Relaxed structures from a DFT study of CH2C(CH)CH2 adsorbed on Si-terminated tetragonal WSi2(112)

They can include metastable forms and reference structures, such as a clean host or a free molecule. Learned potentials proposed many of the starting structures, and made any amorphous part.

A slab (C4H5Si60W24), relaxed in rev-vdW-DF2 with the first 48 atoms held:
93
Lattice="12.8777 0 0 -3.2607 9.6582 0 0 0 25" pbc="T T F"
Si 3.079 3.092 6
Si 9.518 3.092 6
Si -0.154 6.311 6
Si 6.285 6.311 6
Si 3.051 9.531 6
Si 9.49 9.531 6
Si 5.51 2.3 6.67
Si 11.949 2.3 6.67
Si 2.276 5.519 6.67
Si 8.715 5.519 6.67
Si -0.957 8.739 6.67
Si 5.482 8.739 6.67
W 1.479 1.485 7.322
W 7.918 1.485 7.322
W 4.685 4.705 7.322
W 11.124 4.705 7.322
W 1.451 7.924 7.322
W 7.89 7.924 7.322
Si 3.887 0.671 7.973
Si 10.326 0.671 7.973
Si 0.654 3.89 7.973
Si 7.093 3.89 7.973
Si 3.86 7.109 7.973
Si 10.299 7.109 7.973
Si 3.085 3.098 8.643
Si 9.524 3.098 8.643
Si -0.148 6.317 8.643
Si 6.29 6.317 8.643
Si 3.057 9.537 8.643
Si 9.496 9.537 8.643
W 5.493 2.283 9.294
W 11.932 2.283 9.294
W 2.26 5.503 9.294
W 8.699 5.503 9.294
W -0.973 8.722 9.294
W 5.465 8.722 9.294
Si 1.462 1.468 9.946
Si 7.901 1.468 9.946
Si 4.668 4.688 9.946
Si 11.107 4.688 9.946
Si 1.435 7.907 9.946
Si 7.874 7.907 9.946
Si 3.893 0.676 10.616
Si 10.332 0.676 10.616
Si 0.66 3.896 10.616
Si 7.099 3.896 10.616
Si 3.866 7.115 10.616
Si 10.304 7.115 10.616
W 3.074 3.091 11.293
W 9.519 3.093 11.275
W -0.166 6.306 11.269
W 6.28 6.319 11.284
W 3.062 9.544 11.313
W 9.49 9.521 11.273
Si 5.496 2.297 11.883
Si 11.956 2.264 11.875
Si 2.264 5.507 11.881
Si 8.711 5.496 11.882
Si -0.964 8.732 11.876
Si 5.471 8.732 11.902
Si 7.923 1.519 12.596
Si 11.096 4.753 12.65
Si 4.653 4.696 12.745
Si 1.381 7.877 12.733
Si 7.866 7.905 12.735
Si 1.435 1.481 12.795
W 3.939 0.691 13.187
W 10.329 0.677 13.165
W 0.671 3.923 13.188
W 7.098 3.924 13.154
W 3.878 7.131 13.167
W 10.323 7.144 13.194
Si 3.041 3.098 13.915
Si -0.209 6.32 13.9
Si 6.238 6.319 13.911
Si 2.904 9.385 13.921
Si 9.387 9.54 13.909
Si 11.529 2.772 14.235
Si 9.112 2.791 14.333
Si 8.661 5.629 14.336
Si 2.191 5.71 14.372
Si -1.096 9.018 14.361
Si 5.426 2.522 14.46
Si 5.476 8.881 14.475
C 4.098 9.656 15.579
C 7.329 1.353 16.127
C 8.525 2.15 16.198
H 3.522 8.921 16.164
C 6.025 1.97 16.33
H 9.418 1.574 16.478
H 5.239 1.274 16.653
H 8.412 3.068 16.788
H 6.046 2.885 16.937

A slab (C4H5Si60W24), relaxed in rev-vdW-DF2 with the first 48 atoms held:
93
Lattice="12.8777 0 0 -3.2607 9.6582 0 0 0 25" pbc="T T F"
Si 3.079 3.092 6
Si 9.518 3.092 6
Si -0.154 6.311 6
Si 6.285 6.311 6
Si 3.051 9.531 6
Si 9.49 9.531 6
Si 5.51 2.3 6.67
Si 11.949 2.3 6.67
Si 2.276 5.519 6.67
Si 8.715 5.519 6.67
Si -0.957 8.739 6.67
Si 5.482 8.739 6.67
W 1.479 1.485 7.322
W 7.918 1.485 7.322
W 4.685 4.705 7.322
W 11.124 4.705 7.322
W 1.451 7.924 7.322
W 7.89 7.924 7.322
Si 3.887 0.671 7.973
Si 10.326 0.671 7.973
Si 0.654 3.89 7.973
Si 7.093 3.89 7.973
Si 3.86 7.109 7.973
Si 10.299 7.109 7.973
Si 3.085 3.098 8.643
Si 9.524 3.098 8.643
Si -0.148 6.317 8.643
Si 6.29 6.317 8.643
Si 3.057 9.537 8.643
Si 9.496 9.537 8.643
W 5.493 2.283 9.294
W 11.932 2.283 9.294
W 2.26 5.503 9.294
W 8.699 5.503 9.294
W -0.973 8.722 9.294
W 5.465 8.722 9.294
Si 1.462 1.468 9.946
Si 7.901 1.468 9.946
Si 4.668 4.688 9.946
Si 11.107 4.688 9.946
Si 1.435 7.907 9.946
Si 7.874 7.907 9.946
Si 3.893 0.676 10.616
Si 10.332 0.676 10.616
Si 0.66 3.896 10.616
Si 7.099 3.896 10.616
Si 3.866 7.115 10.616
Si 10.304 7.115 10.616
W 3.091 3.103 11.323
W 9.52 3.082 11.261
W -0.155 6.313 11.281
W 6.28 6.313 11.27
W 3.05 9.53 11.29
W 9.484 9.524 11.27
Si 5.505 2.292 11.889
Si 11.931 2.3 11.879
Si 2.267 5.515 11.892
Si 8.719 5.515 11.875
Si -0.973 8.734 11.875
Si 5.482 8.737 11.874
Si 1.438 1.426 12.715
Si 4.715 4.703 12.653
Si 1.441 7.902 12.734
Si 7.909 1.46 12.765
Si 11.098 4.669 12.795
Si 7.868 7.886 12.756
W 7.126 3.905 13.147
W 3.908 0.704 13.177
W 10.35 0.695 13.186
W 0.688 3.915 13.167
W 3.879 7.144 13.184
W 10.324 7.138 13.187
Si 9.515 3.059 13.88
Si 6.253 6.228 13.912
Si -0.138 6.252 13.898
Si 3.04 9.505 13.909
Si 9.49 9.472 13.897
Si 2.945 2.912 13.967
Si -0.693 2.189 14.37
Si 8.774 5.513 14.364
Si -0.704 8.619 14.36
Si 5.629 8.666 14.352
Si 5.723 2.206 14.476
Si 2.506 5.455 14.454
C 3.23 4.051 15.55
H 2.417 3.63 16.172
C 4.556 4.043 16.241
C 5.26 2.717 16.294
H 4.606 1.925 16.696
C 5.125 5.175 16.706
H 4.6 6.13 16.653
H 6.18 2.776 16.896
H 6.1 5.16 17.197

A slab (C4H5Si60W24), relaxed in rev-vdW-DF2 with the first 48 atoms held:
93
Lattice="12.8777 0 0 -3.2607 9.6582 0 0 0 25" pbc="T T F"
Si 3.079 3.092 6
Si 9.518 3.092 6
Si -0.154 6.311 6
Si 6.285 6.311 6
Si 3.051 9.531 6
Si 9.49 9.531 6
Si 5.51 2.3 6.67
Si 11.949 2.3 6.67
Si 2.276 5.519 6.67
Si 8.715 5.519 6.67
Si -0.957 8.739 6.67
Si 5.482 8.739 6.67
W 1.479 1.485 7.322
W 7.918 1.485 7.322
W 4.685 4.705 7.322
W 11.124 4.705 7.322
W 1.451 7.924 7.322
W 7.89 7.924 7.322
Si 3.887 0.671 7.973
Si 10.326 0.671 7.973
Si 0.654 3.89 7.973
Si 7.093 3.89 7.973
Si 3.86 7.109 7.973
Si 10.299 7.109 7.973
Si 3.085 3.098 8.643
Si 9.524 3.098 8.643
Si -0.148 6.317 8.643
Si 6.29 6.317 8.643
Si 3.057 9.537 8.643
Si 9.496 9.537 8.643
W 5.493 2.283 9.294
W 11.932 2.283 9.294
W 2.26 5.503 9.294
W 8.699 5.503 9.294
W -0.973 8.722 9.294
W 5.465 8.722 9.294
Si 1.462 1.468 9.946
Si 7.901 1.468 9.946
Si 4.668 4.688 9.946
Si 11.107 4.688 9.946
Si 1.435 7.907 9.946
Si 7.874 7.907 9.946
Si 3.893 0.676 10.616
Si 10.332 0.676 10.616
Si 0.66 3.896 10.616
Si 7.099 3.896 10.616
Si 3.866 7.115 10.616
Si 10.304 7.115 10.616
W 3.074 3.087 11.271
W 9.513 3.087 11.267
W -0.158 6.304 11.268
W 6.283 6.307 11.257
W 3.054 9.538 11.291
W 9.491 9.526 11.268
Si 5.498 2.314 11.891
Si 11.93 2.301 11.874
Si 2.27 5.517 11.876
Si 8.712 5.496 11.9
Si -0.962 8.733 11.878
Si 5.477 8.744 11.881
Si 7.934 1.486 12.738
Si 7.897 7.893 12.731
Si 1.464 1.447 12.762
Si 4.667 4.66 12.759
Si 11.102 4.672 12.752
Si 1.426 7.881 12.761
W 3.919 0.703 13.191
W 10.373 0.694 13.174
W 0.678 3.921 13.18
W 7.107 3.948 13.175
W 3.897 7.138 13.18
W 10.325 7.13 13.186
Si 6.318 6.268 13.828
Si 3.085 3.035 13.888
Si -0.161 6.256 13.885
Si 3.065 9.422 13.887
Si 9.498 9.471 13.888
Si 9.46 2.97 14.144
Si 5.863 2.014 14.407
Si -0.745 2.214 14.355
Si 2.504 5.405 14.375
Si 5.795 8.574 14.377
Si -0.781 8.659 14.359
Si 8.966 5.365 14.506
C 6.479 3.382 15.496
H 5.72 4.115 15.792
H 8.457 1.514 16.023
C 8.803 2.553 16.029
C 7.78 3.571 16.07
C 8.286 4.932 16.354
H 7.513 5.678 16.585
H 9.646 2.712 16.711
H 9.098 4.955 17.092

A slab (C4H5Si60W24), relaxed in rev-vdW-DF2 with the first 48 atoms held:
93
Lattice="12.8777 0 0 -3.2607 9.6582 0 0 0 25" pbc="T T F"
Si 3.079 3.092 6
Si 9.518 3.092 6
Si -0.154 6.311 6
Si 6.285 6.311 6
Si 3.051 9.531 6
Si 9.49 9.531 6
Si 5.51 2.3 6.67
Si 11.949 2.3 6.67
Si 2.276 5.519 6.67
Si 8.715 5.519 6.67
Si -0.957 8.739 6.67
Si 5.482 8.739 6.67
W 1.479 1.485 7.322
W 7.918 1.485 7.322
W 4.685 4.705 7.322
W 11.124 4.705 7.322
W 1.451 7.924 7.322
W 7.89 7.924 7.322
Si 3.887 0.671 7.973
Si 10.326 0.671 7.973
Si 0.654 3.89 7.973
Si 7.093 3.89 7.973
Si 3.86 7.109 7.973
Si 10.299 7.109 7.973
Si 3.085 3.098 8.643
Si 9.524 3.098 8.643
Si -0.148 6.317 8.643
Si 6.29 6.317 8.643
Si 3.057 9.537 8.643
Si 9.496 9.537 8.643
W 5.493 2.283 9.294
W 11.932 2.283 9.294
W 2.26 5.503 9.294
W 8.699 5.503 9.294
W -0.973 8.722 9.294
W 5.465 8.722 9.294
Si 1.462 1.468 9.946
Si 7.901 1.468 9.946
Si 4.668 4.688 9.946
Si 11.107 4.688 9.946
Si 1.435 7.907 9.946
Si 7.874 7.907 9.946
Si 3.893 0.676 10.616
Si 10.332 0.676 10.616
Si 0.66 3.896 10.616
Si 7.099 3.896 10.616
Si 3.866 7.115 10.616
Si 10.304 7.115 10.616
W 3.078 3.089 11.267
W 9.515 3.085 11.273
W -0.157 6.308 11.258
W 6.286 6.306 11.268
W 3.049 9.529 11.273
W 9.492 9.535 11.288
Si 5.504 2.299 11.875
Si 11.939 2.311 11.902
Si 2.273 5.507 11.9
Si 8.711 5.515 11.878
Si -0.963 8.743 11.878
Si 5.476 8.733 11.883
Si 1.457 7.892 12.737
Si 7.904 1.448 12.762
Si 1.476 1.465 12.756
Si 4.673 4.685 12.755
Si 11.11 4.66 12.755
Si 7.865 7.878 12.753
W 3.92 0.702 13.18
W 10.359 0.701 13.191
W 0.676 3.941 13.177
W 7.12 3.919 13.179
W 3.883 7.124 13.19
W 10.339 7.136 13.181
Si -0.117 6.261 13.836
Si 3.079 3.05 13.885
Si 9.53 3.029 13.895
Si 6.284 6.256 13.891
Si 9.493 9.414 13.887
Si 3.055 9.466 13.894
Si -0.548 2.008 14.431
Si 5.714 2.206 14.37
Si 8.962 5.391 14.375
Si -0.646 8.574 14.371
Si 5.661 8.655 14.364
Si 2.495 5.366 14.543
C 0.117 3.399 15.434
H -0.669 4.087 15.776
C 1.367 3.487 16.23
C 1.96 4.868 16.358
H 1.67 1.394 16.54
C 2.062 2.406 16.66
H 1.214 5.611 16.689
H 2.812 4.888 17.054
H 3.024 2.516 17.164

A slab (C4H5Si60W24), relaxed in rev-vdW-DF2 with the first 48 atoms held:
93
Lattice="12.8777 0 0 -3.2607 9.6582 0 0 0 25" pbc="T T F"
Si 3.079 3.092 6
Si 9.518 3.092 6
Si -0.154 6.311 6
Si 6.285 6.311 6
Si 3.051 9.531 6
Si 9.49 9.531 6
Si 5.51 2.3 6.67
Si 11.949 2.3 6.67
Si 2.276 5.519 6.67
Si 8.715 5.519 6.67
Si -0.957 8.739 6.67
Si 5.482 8.739 6.67
W 1.479 1.485 7.322
W 7.918 1.485 7.322
W 4.685 4.705 7.322
W 11.124 4.705 7.322
W 1.451 7.924 7.322
W 7.89 7.924 7.322
Si 3.887 0.671 7.973
Si 10.326 0.671 7.973
Si 0.654 3.89 7.973
Si 7.093 3.89 7.973
Si 3.86 7.109 7.973
Si 10.299 7.109 7.973
Si 3.085 3.098 8.643
Si 9.524 3.098 8.643
Si -0.148 6.317 8.643
Si 6.29 6.317 8.643
Si 3.057 9.537 8.643
Si 9.496 9.537 8.643
W 5.493 2.283 9.294
W 11.932 2.283 9.294
W 2.26 5.503 9.294
W 8.699 5.503 9.294
W -0.973 8.722 9.294
W 5.465 8.722 9.294
Si 1.462 1.468 9.946
Si 7.901 1.468 9.946
Si 4.668 4.688 9.946
Si 11.107 4.688 9.946
Si 1.435 7.907 9.946
Si 7.874 7.907 9.946
Si 3.893 0.676 10.616
Si 10.332 0.676 10.616
Si 0.66 3.896 10.616
Si 7.099 3.896 10.616
Si 3.866 7.115 10.616
Si 10.304 7.115 10.616
W 3.084 3.095 11.281
W 9.506 3.083 11.301
W -0.15 6.315 11.268
W 6.284 6.313 11.256
W 3.043 9.528 11.264
W 9.488 9.535 11.267
Si 5.514 2.288 11.894
Si 11.931 2.31 11.892
Si 2.276 5.516 11.874
Si 8.717 5.492 11.916
Si -0.955 8.742 11.875
Si 5.477 8.729 11.87
Si 1.446 1.464 12.732
Si 7.885 1.467 12.666
Si 7.876 7.924 12.707
Si 4.665 4.686 12.759
Si 11.062 4.699 12.844
Si 1.419 7.915 12.757
W 3.908 0.701 13.195
W 10.367 0.675 13.157
W 0.683 3.93 13.181
W 7.099 3.917 13.217
W 3.894 7.138 13.181
W 10.329 7.165 13.181
Si 6.243 6.315 13.827
Si 2.974 3.086 13.88
Si -0.214 6.31 13.883
Si 9.461 9.533 13.885
Si 2.999 9.576 13.877
Si 9.621 3.04 14.023
Si 12.025 2.328 14.408
Si 2.172 5.742 14.37
Si -0.971 8.858 14.362
Si 5.36 8.967 14.362
Si 5.23 2.703 14.499
Si 8.553 5.881 14.488
C 8.119 2.853 15.101
H 7.789 1.82 15.272
C 7.304 3.851 15.681
C 5.943 3.353 16.184
C 7.984 5.12 16.172
H 5.294 4.183 16.508
H 7.275 5.828 16.629
H 8.778 4.895 16.902
H 6.027 2.633 17.016
